Relaxed structures: P63mc ZnO(0001)B on P-6c2 BaTiSi3O9(0001)

8 cells of ZnO(0001)B on 2 of BaTiSi3O9(0001), with [11-20] along [11-20]; the film is strained by +2.6% and +2.6% in the plane and −2.7% along its normal. The learned potential PET-MAD placed the film on the substrate, for up to three pairs of terminations. DFT then relaxed up to 6 Å on each side of the interface, with the rest of the substrate held and the rest of the film rigid, and the same atoms of each slab alone.

The strained slab of P63mc ZnO(0001)B alone (72 O and 72 Zn atoms), relaxed in r2SCAN+rVV10:
144
Lattice="6.6303 0 0 0 11.4841 0 0 0 34.56" pbc="T T F"
Zn 0.113 4.029 6.572
Zn 3.429 9.771 6.572
O 0.114 2.237 7.386
O 1.666 4.926 7.385
O 5.191 4.925 7.385
O 3.429 7.979 7.386
O 1.876 10.667 7.387
O 4.98 10.667 7.387
O 3.428 2.115 7.5
O 0.113 7.857 7.501
Zn 0.113 0.201 7.761
Zn 3.429 5.943 7.763
Zn 3.428 0.336 8.108
Zn 1.888 3.005 8.108
Zn 4.97 3.004 8.108
Zn 0.113 6.077 8.108
Zn 1.654 8.746 8.108
Zn 5.203 8.747 8.108
O 0.113 0.2 9.809
O 3.428 5.942 9.811
O 3.428 0.196 10.056
O 1.767 3.073 10.056
O 5.089 3.072 10.056
O 0.113 5.939 10.057
O 1.773 8.815 10.056
O 5.083 8.815 10.056
Zn 0.113 2.079 10.538
Zn 1.801 5.002 10.538
Zn 5.056 5.002 10.538
Zn 3.428 7.821 10.538
Zn 1.74 10.744 10.538
Zn 5.116 10.745 10.538
Zn 3.428 2.114 10.582
Zn 0.113 7.856 10.582
O 0.112 2.113 12.526
O 3.428 2.113 12.526
O 1.77 4.984 12.526
O 5.085 4.984 12.526
O 0.112 7.855 12.526
O 3.428 7.855 12.526
O 1.77 10.726 12.526
O 5.085 10.726 12.526
Zn 0.112 0.199 13.067
Zn 3.428 0.199 13.067
Zn 1.77 3.07 13.067
Zn 5.085 3.07 13.067
Zn 0.112 5.941 13.067
Zn 3.428 5.941 13.067
Zn 1.77 8.812 13.067
Zn 5.085 8.812 13.067
O 0.113 0.199 15.058
O 3.428 0.199 15.058
O 1.771 3.07 15.058
O 5.086 3.07 15.058
O 0.113 5.941 15.058
O 3.428 5.941 15.058
O 1.771 8.812 15.058
O 5.086 8.812 15.058
Zn 0.113 2.113 15.597
Zn 3.429 2.113 15.597
Zn 1.771 4.984 15.597
Zn 5.086 4.984 15.597
Zn 0.113 7.855 15.597
Zn 3.429 7.855 15.597
Zn 1.771 10.726 15.597
Zn 5.086 10.726 15.597
O 0.112 2.113 17.588
O 3.428 2.113 17.588
O 1.77 4.984 17.588
O 5.085 4.984 17.588
O 0.112 7.855 17.588
O 3.428 7.855 17.588
O 1.77 10.726 17.588
O 5.085 10.726 17.588
Zn 0.112 0.199 18.129
Zn 3.428 0.199 18.129
Zn 1.77 3.07 18.129
Zn 5.085 3.07 18.129
Zn 0.112 5.941 18.129
Zn 3.428 5.941 18.129
Zn 1.77 8.812 18.129
Zn 5.085 8.812 18.129
O 0.113 0.199 20.119
O 3.428 0.199 20.119
O 1.771 3.07 20.119
O 5.086 3.07 20.119
O 0.113 5.941 20.119
O 3.428 5.941 20.119
O 1.771 8.812 20.119
O 5.086 8.812 20.119
Zn 0.113 2.113 20.659
Zn 3.429 2.113 20.659
Zn 1.771 4.984 20.659
Zn 5.086 4.984 20.659
Zn 0.113 7.855 20.659
Zn 3.429 7.855 20.659
Zn 1.771 10.726 20.659
Zn 5.086 10.726 20.659
O 0.112 2.113 22.649
O 3.428 2.113 22.649
O 1.77 4.984 22.649
O 5.085 4.984 22.649
O 0.112 7.855 22.649
O 3.428 7.855 22.649
O 1.77 10.726 22.649
O 5.085 10.726 22.649
Zn 0.112 0.199 23.19
Zn 3.428 0.199 23.19
Zn 1.77 3.07 23.19
Zn 5.085 3.07 23.19
Zn 0.112 5.941 23.19
Zn 3.428 5.941 23.19
Zn 1.77 8.812 23.19
Zn 5.085 8.812 23.19
O 0.112 0.195 25.137
O 3.428 5.937 25.137
O 3.428 0.195 25.174
O 1.774 3.064 25.173
O 5.084 3.066 25.173
O 0.113 5.938 25.174
O 1.769 8.808 25.173
O 5.089 8.806 25.173
Zn 3.43 2.108 25.642
Zn 0.114 7.85 25.642
Zn 0.113 2.057 25.782
Zn 1.819 5.006 25.788
Zn 5.038 5.009 25.787
Zn 3.428 7.799 25.782
Zn 5.134 10.748 25.788
Zn 1.723 10.751 25.787
O 3.43 2.101 27.739
O 0.113 2.178 27.716
O 1.705 4.932 27.719
O 5.154 4.935 27.718
O 0.115 7.843 27.739
O 3.428 7.92 27.716
O 1.839 10.677 27.718
O 5.02 10.674 27.719
Zn 3.431 0.162 27.945
Zn 1.748 3.069 27.945
Zn 5.109 3.073 27.948
Zn 0.116 5.904 27.945
Zn 1.794 8.815 27.948
Zn 5.063 8.811 27.945
